Relaxed crystal structures

CeRh (Cmcm), relaxed in r2SCAN:
{"group": "Cmcm", "cell": {"a": 3.812, "b": 11.49, "c": 3.947}, "sites": [["Ce", "4c", 0, 0.1361, 0.25], ["Rh", "4c", 0, 0.4028, 0.25]]}

CeNiP (P63/mmc), relaxed in r2SCAN:
{"group": "P6_3/mmc", "cell": {"a": 3.938, "c": 8.027}, "sites": [["Ce", "2a", 0, 0, 0], ["Ni", "2c", "1/3", "2/3", 0.25], ["P", "2d", "1/3", "2/3", 0.75]]}

CeIr (Cmcm), relaxed in r2SCAN:
{"group": "Cmcm", "cell": {"a": 3.835, "b": 11.345, "c": 4.013}, "sites": [["Ce", "4c", 0, 0.1373, 0.25], ["Ir", "4c", 0, 0.4038, 0.25]]}

CePtN (P4/nmm), relaxed in r2SCAN:
{"group": "P4/nmm", "origin": 2, "cell": {"a": 3.869, "c": 7.422}, "sites": [["N", "2a", 0.75, 0.25, 0], ["Ce", "2c", 0.25, 0.25, 0.1562], ["Pt", "2c", 0.25, 0.25, 0.524]]}

CePtN (P4/nmm), relaxed in r2SCAN:
{"group": "P4/nmm", "origin": 2, "cell": {"a": 3.895, "c": 7.214}, "sites": [["N", "2a", 0.75, 0.25, 0], ["Ce", "2c", 0.25, 0.25, 0.1598], ["Pt", "2b", 0.75, 0.25, 0.5]]}

CePdN (P4/nmm), relaxed in r2SCAN:
{"group": "P4/nmm", "origin": 2, "cell": {"a": 3.929, "c": 7.119}, "sites": [["N", "2a", 0.75, 0.25, 0], ["Ce", "2c", 0.25, 0.25, 0.1592], ["Pd", "2b", 0.75, 0.25, 0.5]]}

CePtN (R-3m), relaxed in r2SCAN:
{"group": "R-3m", "cell": {"a": 3.966, "c": 24.637}, "sites": [["Ce", "6c", 0, 0, 0.2764], ["N", "6c", 0, 0, 0.3687], ["Pt", "6c", 0, 0, 0.1458]]}

CePtN (Cmcm), relaxed in r2SCAN:
{"group": "Cmcm", "cell": {"a": 3.895, "b": 11.961, "c": 4.529}, "sites": [["Ce", "4c", 0, 0.1637, 0.25], ["Pt", "4c", 0, 0.4609, 0.25], ["N", "4c", 0, 0.7628, 0.25]]}

Ce2Rh3Ga (R-3m), relaxed in r2SCAN:
{"group": "R-3m", "cell": {"a": 5.642, "c": 11.789}, "sites": [["Ce", "6c", 0, 0, 0.3723], ["Rh", "9d", 0.5, 0, 0.5], ["Ga", "3a", 0, 0, 0]]}

CeThOsIr (Amm2), relaxed in r2SCAN:
{"group": "Amm2", "cell": {"a": 4.044, "b": 3.896, "c": 11.357}, "sites": [["Ce", "2a", 0, 0, 0.132], ["Ir", "2a", 0, 0, 0.4059], ["Th", "2b", 0.5, 0, 0.8556], ["Os", "2b", 0.5, 0, 0.5916]]}

CeNiN (P42/mmc), relaxed in r2SCAN:
{"group": "P4_2/mmc", "cell": {"a": 3.656, "c": 6.963}, "sites": [["Ce", "2e", 0, 0, 0.25], ["Ni", "2b", 0.5, 0.5, 0], ["N", "2c", 0, 0.5, 0]]}

Ce2OsPt (Amm2), relaxed in r2SCAN:
{"group": "Amm2", "cell": {"a": 4.103, "b": 3.88, "c": 11.2}, "sites": [["Ce", "2a", 0, 0, 0.13], ["Pt", "2a", 0, 0, 0.4067], ["Ce", "2b", 0.5, 0, 0.8503], ["Os", "2b", 0.5, 0, 0.5958]]}
